Relaxed structures from a DFT study of Zn on Al's site at the intrinsic stacking fault on (111) in AlSb (F-43m)

They can include metastable forms, forms that only their symmetry keeps from distorting, and reference structures, such as a clean host or a free molecule. Many lattices were held, and may come from another functional. Learned potentials proposed many of the starting structures, and made any amorphous part.

A periodic cell with the fault and a point defect at one site (95 Al, 96 Sb and 1 Zn atoms, charge -1), relaxed in r2SCAN:
192
Lattice="13.1117 -7.5701 0 0 15.1401 0 0 0 28.5801" pbc="T T T"
Sb 6.555 -3.785 2.66
Sb 10.927 -3.786 2.663
Sb 0 0 2.662
Sb 4.37 0 2.662
Sb 8.741 0 2.66
Sb 2.185 3.785 2.662
Sb 6.555 3.784 2.663
Sb 10.926 3.785 2.66
Sb 0 7.57 2.66
Sb 4.37 7.57 2.66
Sb 8.741 7.57 2.66
Sb 2.185 11.356 2.663
Al 8.741 -5.046 3.556
Al 2.185 -1.261 3.561
Al 6.556 -1.262 3.558
Al 10.926 -1.262 3.556
Al 0.001 2.523 3.561
Al 4.37 2.523 3.561
Al 8.742 2.524 3.556
Al 2.185 6.308 3.558
Al 6.556 6.308 3.556
Al 10.926 6.308 3.558
Al 0 10.093 3.556
Al 4.37 10.093 3.556
Sb 8.741 -5.046 6.23
Sb 2.185 -1.259 6.234
Sb 6.555 -1.261 6.232
Sb 10.926 -1.262 6.23
Sb 0.003 2.522 6.234
Sb 4.368 2.522 6.234
Sb 8.741 2.524 6.23
Sb 2.185 6.307 6.232
Sb 6.556 6.308 6.23
Sb 10.927 6.309 6.232
Sb 0 10.093 6.23
Sb 4.37 10.093 6.23
Al 10.926 -6.307 7.129
Al 8.74 -2.523 7.128
Al 13.11 -2.524 7.129
Al 2.185 1.262 7.147
Al 6.556 1.263 7.129
Al 10.927 1.262 7.126
Al 4.372 5.046 7.129
Al 8.742 5.047 7.128
Al 2.185 8.831 7.128
Al 6.556 8.832 7.126
Al 0.001 12.616 7.129
Al 4.369 12.616 7.129
Sb 10.93 -6.31 9.797
Sb 4.37 -2.52 9.798
Sb 8.743 -2.524 9.8
Sb 2.185 1.262 9.813
Sb 6.553 1.26 9.798
Sb 10.927 1.262 9.797
Sb 0.003 5.044 9.798
Sb 4.368 5.045 9.797
Sb 8.74 5.046 9.8
Sb 2.185 8.833 9.8
Sb 6.556 8.832 9.797
Sb 0.001 12.62 9.798
Al 6.554 -3.784 10.698
Al 10.929 -3.787 10.702
Al 4.374 -0.002 10.727
Al 8.74 0.002 10.698
Al 2.186 3.789 10.727
Al 6.553 3.783 10.702
Al 10.929 3.786 10.698
Al 0 7.568 10.698
Al 4.371 7.568 10.698
Al 8.743 7.572 10.697
Al 13.108 7.568 10.727
Al 2.185 11.358 10.702
Sb 6.559 -3.788 13.382
Sb 10.938 -3.792 13.387
Sb 0.032 0.018 13.39
Sb 4.339 0.018 13.39
Sb 8.746 -0.001 13.382
Sb 2.185 3.748 13.391
Sb 6.544 3.778 13.387
Sb 10.923 3.781 13.382
Sb -0.001 7.574 13.382
Sb 4.372 7.575 13.382
Sb 8.737 7.569 13.382
Sb 2.185 11.369 13.387
Al 4.381 -2.492 14.258
Al 8.75 -2.529 14.268
Al 6.534 1.236 14.258
Zn 2.186 1.261 14.279
Al 10.926 1.261 14.274
Al 0.033 5.04 14.258
Al 4.337 5.041 14.257
Al 8.732 5.041 14.268
Al 13.1 5.078 14.257
Al 2.185 8.842 14.268
Al 6.556 8.832 14.274
Al 10.948 8.806 14.257
Sb 2.186 1.262 16.927
Sb 10.937 -6.314 16.955
Sb 4.371 -2.511 16.955
Sb 8.743 -2.524 16.96
Sb 6.546 1.256 16.955
Sb 10.927 1.262 16.965
Sb 0.011 5.041 16.955
Sb 4.361 5.04 16.954
Sb 8.741 5.046 16.96
Sb 2.186 8.833 16.96
Sb 6.556 8.832 16.965
Sb 0 12.629 16.955
Al 6.549 -3.779 17.847
Al 10.934 -3.789 17.84
Al 8.733 0.004 17.847
Al 6.55 3.782 17.84
Al 10.934 3.791 17.847
Al 0.002 7.562 17.847
Al 4.37 7.561 17.847
Al 8.75 7.574 17.847
Al 2.186 11.363 17.84
Al 0.031 0.018 17.854
Al 4.341 0.018 17.855
Al 2.186 3.75 17.855
Sb 6.557 -3.784 20.529
Sb 10.929 -3.787 20.524
Sb 4.375 -0.002 20.536
Sb 8.741 -0.001 20.529
Sb 2.186 3.79 20.536
Sb 6.553 3.783 20.524
Sb 10.926 3.786 20.529
Sb 0.002 7.57 20.529
Sb 4.369 7.57 20.529
Sb 8.742 7.569 20.529
Sb 13.107 7.568 20.535
Sb 2.185 11.359 20.524
Al 8.743 -5.046 21.416
Al 2.186 -1.258 21.421
Al 6.556 -1.262 21.425
Al 10.928 -1.264 21.416
Al 0.003 2.522 21.421
Al 4.368 2.522 21.421
Al 8.739 2.524 21.416
Al 2.186 6.309 21.425
Al 6.555 6.307 21.416
Al 10.927 6.308 21.425
Al 0.002 10.095 21.416
Al 4.37 10.095 21.416
Sb 8.742 -5.047 24.098
Sb 2.185 -1.263 24.101
Sb 6.558 -1.263 24.105
Sb 10.927 -1.263 24.098
Sb -0.001 2.524 24.101
Sb 4.371 2.524 24.102
Sb 8.74 2.523 24.098
Sb 2.185 6.311 24.105
Sb 6.555 6.308 24.098
Sb 10.924 6.307 24.104
Sb 0 10.094 24.098
Sb 4.37 10.094 24.098
Al 10.926 -6.309 24.994
Al 4.371 -2.523 24.994
Al 8.743 -2.525 24.994
Al 2.185 1.262 24.993
Al 6.556 1.262 24.994
Al 10.927 1.262 24.99
Al 0 5.047 24.994
Al 4.371 5.047 24.994
Al 8.739 5.045 24.994
Al 2.185 8.834 24.994
Al 6.556 8.832 24.99
Al 0 12.617 24.994
Sb 10.926 -6.309 27.671
Sb 4.37 -2.524 27.672
Sb 8.742 -2.525 27.672
Sb 2.185 1.261 27.671
Sb 6.556 1.261 27.672
Sb 10.926 1.261 27.669
Sb 0 5.047 27.672
Sb 4.37 5.047 27.672
Sb 8.739 5.046 27.672
Sb 2.185 8.833 27.672
Sb 6.556 8.832 27.669
Sb 0 12.617 27.672
Al 6.556 -3.785 28.565
Al 10.927 -3.786 28.567
Al 0 0 28.566
Al 4.37 0 28.566
Al 8.741 0 28.565
Al 2.185 3.785 28.566
Al 6.555 3.784 28.567
Al 10.926 3.785 28.565
Al 0 7.57 28.565
Al 4.371 7.57 28.565
Al 8.741 7.57 28.565
Al 2.185 11.356 28.567

A periodic cell with the fault and a point defect at one site (95 Al, 96 Sb and 1 Zn atoms, charge -1), relaxed in r2SCAN:
192
Lattice="13.1117 -7.5701 0 0 15.1401 0 0 0 28.5801" pbc="T T T"
Sb 6.553 -3.784 2.661
Sb 10.928 -3.787 2.664
Sb 0 0 2.666
Sb 4.368 0 2.664
Sb 8.741 0 2.665
Sb 2.184 3.783 2.664
Sb 6.559 3.787 2.661
Sb 10.928 3.787 2.664
Sb 0 7.567 2.661
Sb 4.371 7.57 2.665
Sb 8.744 7.57 2.664
Sb 2.184 11.357 2.664
Al 8.738 -5.045 3.557
Al 2.184 -1.261 3.571
Al 6.554 -1.261 3.56
Al 10.927 -1.264 3.56
Al 0 2.522 3.571
Al 4.374 2.525 3.557
Al 8.744 2.525 3.56
Al 2.186 6.306 3.56
Al 6.558 6.31 3.56
Al 10.928 6.309 3.57
Al 0 10.09 3.557
Al 4.369 10.095 3.56
Sb 8.741 -5.047 6.225
Sb 2.176 -1.257 6.24
Sb 6.552 -1.26 6.233
Sb 10.927 -1.266 6.233
Sb 0 2.513 6.24
Sb 4.371 2.523 6.226
Sb 8.745 2.526 6.233
Sb 2.185 6.304 6.233
Sb 6.56 6.31 6.233
Sb 10.936 6.313 6.24
Sb 0 10.093 6.226
Sb 4.367 10.096 6.233
Al 4.362 -2.518 7.13
Al 8.737 -2.525 7.123
Al 6.557 1.266 7.123
Al 10.93 1.258 7.123
Al 0 5.036 7.13
Al 4.376 5.045 7.123
Al 8.751 5.052 7.13
Al 2.182 8.828 7.123
Al 6.556 8.836 7.123
Al 10.918 -6.303 7.157
Al 2.195 1.267 7.157
Al 0 12.606 7.157
Sb 10.96 -6.328 9.808
Sb 4.359 -2.517 9.803
Sb 8.739 -2.521 9.796
Sb 2.152 1.242 9.808
Sb 6.559 1.263 9.796
Sb 10.926 1.258 9.796
Sb 0 5.033 9.803
Sb 4.374 5.049 9.796
Sb 8.753 5.053 9.802
Sb 2.186 8.828 9.796
Sb 6.553 8.833 9.796
Sb 0 12.655 9.808
Al 6.548 -3.78 10.681
Al 10.916 -3.817 10.671
Zn 0.001 0 10.693
Al 4.349 0.025 10.671
Al 8.742 0 10.683
Al 2.196 3.753 10.671
Al 6.565 3.79 10.681
Al 10.96 3.792 10.671
Al 0 7.56 10.681
Al 4.371 7.57 10.683
Al 8.764 7.595 10.671
Al 2.153 11.362 10.671
Sb 0 0 13.342
Sb 6.555 -3.785 13.373
Sb 10.927 -3.797 13.368
Sb 4.36 0.005 13.368
Sb 8.741 0 13.374
Sb 2.185 3.772 13.368
Sb 6.557 3.785 13.373
Sb 10.937 3.791 13.368
Sb 0 7.569 13.373
Sb 4.371 7.57 13.374
Sb 8.752 7.575 13.368
Sb 2.175 11.361 13.368
Al 10.957 -6.326 14.274
Al 4.365 -2.52 14.26
Al 8.749 -2.528 14.265
Al 2.155 1.244 14.275
Al 6.548 1.257 14.265
Al 10.927 1.27 14.265
Al 0 5.039 14.26
Al 4.363 5.041 14.265
Al 8.747 5.05 14.26
Al 2.185 8.84 14.265
Al 6.564 8.827 14.265
Al 0 12.651 14.274
Sb 10.924 -6.307 16.967
Sb 4.369 -2.522 16.955
Sb 8.742 -2.524 16.958
Sb 2.189 1.263 16.967
Sb 6.556 1.262 16.958
Sb 10.927 1.262 16.958
Sb 0.001 5.044 16.955
Sb 4.371 5.046 16.958
Sb 8.744 5.048 16.955
Sb 2.186 8.832 16.958
Sb 6.557 8.832 16.958
Sb 0.001 12.613 16.967
Al 6.555 -3.784 17.85
Al 6.559 3.786 17.85
Al 0.001 7.568 17.85
Al 10.927 -3.786 17.855
Al 0.001 0 17.853
Al 4.371 0 17.856
Al 8.742 0 17.851
Al 2.186 3.784 17.856
Al 10.928 3.786 17.855
Al 4.372 7.57 17.851
Al 8.743 7.57 17.855
Al 2.186 11.356 17.855
Sb 6.556 -3.785 20.53
Sb 10.927 -3.783 20.534
Sb 0 0 20.533
Sb 4.372 -0.001 20.534
Sb 8.742 0 20.531
Sb 2.185 3.787 20.534
Sb 6.556 3.785 20.53
Sb 10.925 3.784 20.534
Sb 0 7.57 20.53
Sb 4.371 7.57 20.531
Sb 8.74 7.569 20.534
Sb 2.188 11.354 20.534
Al 8.742 -5.047 21.424
Al 2.185 -1.261 21.425
Al 6.557 -1.262 21.426
Al 10.927 -1.26 21.426
Al 0.001 2.523 21.425
Al 4.371 2.523 21.424
Al 8.74 2.523 21.426
Al 2.186 6.31 21.426
Al 6.555 6.308 21.426
Al 10.927 6.309 21.425
Al 0.001 10.094 21.424
Al 4.372 10.093 21.426
Sb 8.741 -5.047 24.103
Sb 2.185 -1.262 24.103
Sb 6.557 -1.262 24.104
Sb 10.927 -1.261 24.104
Sb 0 2.523 24.103
Sb 4.371 2.523 24.103
Sb 8.74 2.523 24.104
Sb 2.186 6.309 24.104
Sb 6.555 6.308 24.104
Sb 10.927 6.308 24.103
Sb 0 10.093 24.103
Sb 4.372 10.093 24.104
Al 10.927 -6.308 24.998
Al 4.371 -2.523 24.997
Al 8.742 -2.524 24.999
Al 2.186 1.262 24.998
Al 6.556 1.261 24.999
Al 10.927 1.262 24.999
Al 0 5.047 24.997
Al 4.37 5.047 24.999
Al 8.742 5.047 24.997
Al 2.186 8.833 24.999
Al 6.557 8.831 24.999
Al 0 12.617 24.998
Sb 10.927 -6.309 27.674
Sb 4.37 -2.523 27.672
Sb 8.742 -2.524 27.675
Sb 2.185 1.261 27.674
Sb 6.556 1.261 27.675
Sb 10.926 1.262 27.675
Sb 0 5.046 27.672
Sb 4.37 5.046 27.675
Sb 8.742 5.047 27.672
Sb 2.185 8.832 27.675
Sb 6.556 8.831 27.675
Sb 0 12.617 27.674
Al 6.555 -3.784 28.568
Al 10.927 -3.786 28.571
Al 0 0 28.573
Al 4.37 0 28.571
Al 8.741 0 28.571
Al 2.185 3.784 28.571
Al 6.558 3.786 28.568
Al 10.927 3.786 28.571
Al 0 7.568 28.568
Al 4.371 7.57 28.571
Al 8.742 7.57 28.571
Al 2.185 11.356 28.571

A periodic cell with the fault and a point defect at one site (95 Al, 96 Sb and 1 Zn atoms, charge -1), relaxed in r2SCAN:
192
Lattice="13.1117 -7.5701 0 0 15.1401 0 0 0 28.5801" pbc="T T T"
Sb 6.558 -3.786 2.66
Sb 10.927 -3.785 2.659
Sb 0 0 2.659
Sb 4.371 0 2.659
Sb 8.742 0 2.656
Sb 2.186 3.785 2.659
Sb 6.555 3.784 2.66
Sb 10.927 3.785 2.659
Sb 0 7.571 2.66
Sb 4.371 7.57 2.656
Sb 8.742 7.57 2.659
Sb 2.186 11.355 2.659
Al 8.742 -5.047 3.555
Al 2.186 -1.262 3.554
Al 6.557 -1.262 3.552
Al 10.927 -1.261 3.552
Al 0.001 2.523 3.554
Al 4.37 2.523 3.555
Al 8.742 2.523 3.552
Al 2.186 6.309 3.552
Al 6.556 6.308 3.552
Al 10.927 6.308 3.554
Al 0.001 10.094 3.555
Al 4.371 10.093 3.552
Sb 8.742 -5.047 6.231
Sb 2.185 -1.262 6.23
Sb 6.556 -1.262 6.228
Sb 10.926 -1.262 6.228
Sb 0 2.523 6.23
Sb 4.37 2.523 6.231
Sb 8.742 2.523 6.228
Sb 2.186 6.308 6.228
Sb 6.556 6.309 6.228
Sb 10.927 6.309 6.23
Sb 0 10.094 6.231
Sb 4.371 10.093 6.228
Al 10.928 -6.309 7.129
Al 4.371 -2.523 7.124
Al 8.741 -2.523 7.125
Al 2.185 1.261 7.129
Al 6.557 1.262 7.125
Al 10.927 1.261 7.125
Al 0 5.047 7.124
Al 4.372 5.047 7.125
Al 8.742 5.047 7.124
Al 2.186 8.831 7.125
Al 6.556 8.832 7.125
Al 0 12.618 7.129
Sb 10.929 -6.31 9.801
Sb 4.37 -2.523 9.796
Sb 8.741 -2.524 9.797
Sb 2.183 1.26 9.801
Sb 6.556 1.262 9.797
Sb 10.927 1.261 9.797
Sb 0 5.046 9.796
Sb 4.371 5.046 9.797
Sb 8.742 5.047 9.796
Sb 2.185 8.831 9.797
Sb 6.556 8.832 9.797
Sb 0 12.619 9.801
Al 6.555 -3.785 10.701
Al 10.927 -3.785 10.702
Al 0 0 10.72
Al 4.371 0 10.702
Al 8.742 0 10.7
Al 2.186 3.785 10.702
Al 6.557 3.785 10.701
Al 10.927 3.785 10.702
Al 0 7.569 10.701
Al 4.371 7.57 10.7
Al 8.741 7.57 10.702
Al 2.186 11.355 10.702
Sb 6.555 -3.785 13.385
Sb 10.927 -3.789 13.382
Sb 0 0 13.397
Sb 4.368 0.001 13.382
Sb 8.741 0 13.383
Sb 2.185 3.782 13.382
Sb 6.557 3.785 13.385
Sb 10.929 3.786 13.382
Sb 0 7.568 13.385
Sb 4.37 7.57 13.383
Sb 8.744 7.571 13.382
Sb 2.183 11.356 13.382
Al 10.922 -6.307 14.314
Al 4.368 -2.523 14.29
Al 8.743 -2.525 14.287
Al 2.189 1.263 14.314
Al 6.554 1.26 14.287
Al 10.926 1.263 14.287
Al 0 5.043 14.29
Al 4.368 5.045 14.287
Al 8.744 5.048 14.289
Al 2.185 8.833 14.287
Al 6.557 8.83 14.286
Al 0 12.612 14.314
Sb 10.959 -6.327 16.978
Sb 4.359 -2.517 16.974
Sb 8.738 -2.52 16.971
Sb 2.154 1.243 16.978
Sb 6.56 1.263 16.971
Sb 10.926 1.257 16.971
Sb 0 5.032 16.974
Sb 4.374 5.049 16.971
Sb 8.754 5.054 16.974
Sb 2.187 8.827 16.971
Sb 6.552 8.833 16.971
Sb 0 12.653 16.978
Al 10.916 -3.817 17.84
Al 4.349 0.025 17.84
Al 2.197 3.753 17.84
Al 10.96 3.792 17.84
Al 8.764 7.595 17.84
Al 2.153 11.362 17.84
Al 6.547 -3.78 17.851
Zn 0.001 0 17.856
Al 8.742 0 17.856
Al 6.566 3.791 17.851
Al 0.001 7.559 17.851
Al 4.371 7.57 17.856
Sb 6.556 -3.785 20.531
Sb 10.935 -3.793 20.524
Sb 0 0 20.493
Sb 4.36 -0.004 20.525
Sb 8.742 0 20.535
Sb 2.177 3.778 20.525
Sb 6.556 3.785 20.531
Sb 10.929 3.796 20.525
Sb 0 7.57 20.531
Sb 4.371 7.57 20.535
Sb 8.752 7.566 20.525
Sb 2.184 11.366 20.525
Al 8.747 -5.05 21.411
Al 6.548 -1.258 21.413
Al 10.928 -1.271 21.413
Al 2.154 -1.244 21.418
Al 0.001 2.487 21.418
Al 4.365 2.52 21.411
Al 8.749 2.529 21.414
Al 2.185 6.299 21.413
Al 6.565 6.312 21.413
Al 10.958 6.326 21.418
Al 0.001 10.1 21.411
Al 4.363 10.099 21.413
Sb 8.744 -5.048 24.094
Sb 2.19 -1.264 24.101
Sb 6.555 -1.263 24.096
Sb 10.928 -1.262 24.096
Sb 0 2.528 24.101
Sb 4.369 2.522 24.094
Sb 8.741 2.524 24.096
Sb 2.185 6.308 24.096
Sb 6.557 6.307 24.096
Sb 10.923 6.306 24.101
Sb 0 10.096 24.094
Sb 4.371 10.094 24.096
Al 10.93 -6.31 24.988
Al 4.371 -2.523 24.992
Al 8.742 -2.524 24.985
Al 2.183 1.26 24.988
Al 6.555 1.262 24.985
Al 10.928 1.263 24.985
Al 0.001 5.046 24.992
Al 4.371 5.046 24.985
Al 8.742 5.047 24.992
Al 2.185 8.833 24.985
Al 6.558 8.832 24.985
Al 0.001 12.62 24.988
Sb 10.927 -6.308 27.669
Sb 4.373 -2.525 27.672
Sb 8.742 -2.524 27.666
Sb 2.186 1.262 27.669
Sb 6.556 1.261 27.666
Sb 10.927 1.262 27.666
Sb 0 5.049 27.672
Sb 4.37 5.046 27.666
Sb 8.74 5.045 27.672
Sb 2.186 8.832 27.666
Sb 6.557 8.831 27.666
Sb 0 12.616 27.669
Al 6.558 -3.786 28.562
Al 10.927 -3.785 28.561
Al 0.001 0 28.561
Al 4.371 0 28.561
Al 8.742 0 28.558
Al 2.186 3.785 28.561
Al 6.555 3.784 28.562
Al 10.927 3.785 28.561
Al 0.001 7.572 28.562
Al 4.371 7.57 28.558
Al 8.742 7.57 28.561
Al 2.186 11.355 28.561

A periodic cell with the fault and a point defect at one site (95 Al, 96 Sb and 1 Zn atoms, charge -1), relaxed in r2SCAN:
192
Lattice="13.1117 -7.5701 0 0 15.1401 0 0 0 28.5801" pbc="T T T"
Sb 10.929 -3.786 2.65
Sb 6.555 3.784 2.65
Sb 2.186 11.357 2.649
Sb 6.556 -3.784 2.651
Sb 4.375 -0.002 2.656
Sb 8.741 -0.001 2.651
Sb 2.186 3.789 2.656
Sb 10.927 3.786 2.651
Sb 0.002 7.569 2.651
Sb 4.37 7.569 2.651
Sb 8.743 7.569 2.651
Sb 13.108 7.568 2.656
Al 8.743 -5.046 3.54
Al 2.186 -1.259 3.543
Al 6.556 -1.261 3.547
Al 10.927 -1.263 3.54
Al 0.003 2.522 3.543
Al 4.369 2.522 3.543
Al 8.741 2.524 3.54
Al 2.186 6.308 3.547
Al 6.557 6.307 3.54
Al 10.928 6.309 3.547
Al 0.002 10.094 3.54
Al 4.37 10.094 3.54
Sb 8.742 -5.047 6.221
Sb 2.186 -1.262 6.224
Sb 6.558 -1.263 6.227
Sb 10.927 -1.262 6.221
Sb 0 2.524 6.224
Sb 4.371 2.524 6.224
Sb 8.741 2.523 6.221
Sb 2.186 6.31 6.227
Sb 6.556 6.308 6.221
Sb 10.925 6.307 6.227
Sb 0.001 10.094 6.221
Sb 4.371 10.094 6.221
Al 10.927 -6.308 7.116
Al 4.371 -2.523 7.116
Al 8.743 -2.524 7.117
Al 2.186 1.262 7.116
Al 6.557 1.262 7.116
Al 10.927 1.262 7.113
Al 0 5.047 7.116
Al 4.371 5.047 7.116
Al 8.74 5.046 7.117
Al 2.186 8.833 7.117
Al 6.557 8.832 7.113
Al 0.001 12.617 7.116
Sb 10.927 -6.308 9.794
Sb 4.371 -2.523 9.794
Sb 8.742 -2.524 9.794
Sb 2.185 1.262 9.793
Sb 6.556 1.262 9.794
Sb 10.927 1.262 9.791
Sb 0 5.047 9.794
Sb 4.371 5.047 9.794
Sb 8.741 5.046 9.794
Sb 2.186 8.833 9.794
Sb 6.556 8.832 9.791
Sb 0.001 12.617 9.794
Al 6.556 -3.785 10.694
Al 10.927 -3.785 10.696
Al 0 0 10.695
Al 4.371 0 10.695
Al 8.742 0 10.693
Al 2.186 3.785 10.695
Al 6.556 3.785 10.696
Al 10.927 3.785 10.693
Al 0 7.57 10.694
Al 4.371 7.57 10.693
Al 8.741 7.571 10.693
Al 2.186 11.356 10.696
Sb 6.555 -3.785 13.38
Sb 10.926 -3.785 13.383
Sb 0.001 0 13.381
Sb 4.37 0 13.381
Sb 8.741 0.001 13.38
Sb 2.185 3.784 13.381
Sb 6.556 3.785 13.383
Sb 10.927 3.785 13.38
Sb -0.001 7.569 13.38
Sb 4.371 7.569 13.38
Sb 8.741 7.571 13.38
Sb 2.185 11.355 13.383
Al 10.927 -6.309 14.287
Al 4.371 -2.523 14.288
Al 8.74 -2.523 14.284
Al 2.185 1.261 14.289
Al 6.555 1.261 14.287
Al 10.926 1.261 14.287
Al 0 5.046 14.287
Al 4.37 5.046 14.287
Al 8.742 5.047 14.284
Al 2.185 8.83 14.285
Al 6.556 8.832 14.287
Al 0 12.617 14.287
Sb 10.929 -6.308 16.971
Sb 4.37 -2.521 16.971
Sb 8.739 -2.521 16.968
Sb 2.186 1.262 16.973
Sb 6.554 1.262 16.971
Sb 10.927 1.262 16.971
Sb 0.001 5.045 16.971
Sb 4.37 5.045 16.971
Sb 8.745 5.048 16.968
Sb 2.186 8.828 16.968
Sb 6.556 8.832 16.971
Sb 0.002 12.619 16.971
Al 6.554 -3.784 17.87
Al 10.923 -3.783 17.867
Al 0.002 0.001 17.879
Al 4.37 0.001 17.88
Al 8.74 0.002 17.87
Al 2.186 3.784 17.879
Al 6.56 3.787 17.867
Al 10.929 3.786 17.87
Al 0.001 7.568 17.87
Al 4.371 7.568 17.87
Al 8.744 7.572 17.87
Al 2.186 11.351 17.867
Sb 6.553 -3.783 20.542
Sb 10.926 -3.785 20.535
Sb 0.009 0.005 20.548
Sb 4.362 0.005 20.549
Sb 8.738 0.002 20.542
Sb 2.185 3.774 20.548
Sb 6.557 3.785 20.535
Sb 10.93 3.787 20.542
Sb 0.001 7.566 20.542
Sb 4.371 7.565 20.542
Sb 8.745 7.572 20.542
Sb 2.186 11.354 20.535
Al 8.741 -5.042 21.433
Al 6.547 -1.256 21.438
Al 10.922 -1.263 21.433
Al 8.743 2.528 21.433
Al 2.186 6.298 21.438
Al 6.561 6.307 21.433
Al 10.936 6.314 21.437
Al 0.004 10.09 21.433
Al 4.368 10.09 21.433
Al 13.103 -5.042 21.464
Al 4.38 2.529 21.465
Al 2.186 13.868 21.465
Sb 8.738 -5.045 24.107
Sb 6.544 -1.255 24.111
Sb 10.924 -1.26 24.107
Sb 2.185 -1.223 24.118
Sb 0.034 2.503 24.117
Sb 4.337 2.504 24.118
Sb 8.745 2.525 24.107
Sb 2.186 6.294 24.111
Sb 6.56 6.31 24.107
Sb 10.939 6.315 24.111
Sb 0 10.089 24.107
Sb 4.371 10.089 24.107
Al 10.949 -6.283 24.974
Al 13.102 -2.556 24.974
Al 8.732 -2.518 24.986
Zn 2.186 1.262 24.993
Al 6.534 1.287 24.974
Al 10.927 1.261 24.988
Al 4.382 5.015 24.974
Al 8.752 5.052 24.986
Al 2.186 8.82 24.986
Al 6.556 8.831 24.989
Al 0.033 12.623 24.974
Al 4.338 12.623 24.974
Sb 2.186 1.262 27.629
Sb 10.937 -6.312 27.66
Sb 4.369 -2.513 27.66
Sb 8.742 -2.524 27.666
Sb 6.546 1.258 27.66
Sb 10.927 1.261 27.669
Sb 0.009 5.039 27.66
Sb 4.363 5.039 27.66
Sb 8.742 5.046 27.666
Sb 2.186 8.832 27.666
Sb 6.556 8.832 27.669
Sb 0.003 12.627 27.66
Al 6.549 -3.78 28.548
Al 10.933 -3.788 28.546
Al 8.733 0.004 28.548
Al 6.551 3.782 28.546
Al 10.935 3.79 28.548
Al 0.001 7.56 28.549
Al 4.37 7.56 28.549
Al 8.75 7.574 28.549
Al 2.186 11.361 28.546
Al 0.032 0.018 28.553
Al 4.34 0.018 28.554
Al 2.186 3.749 28.553
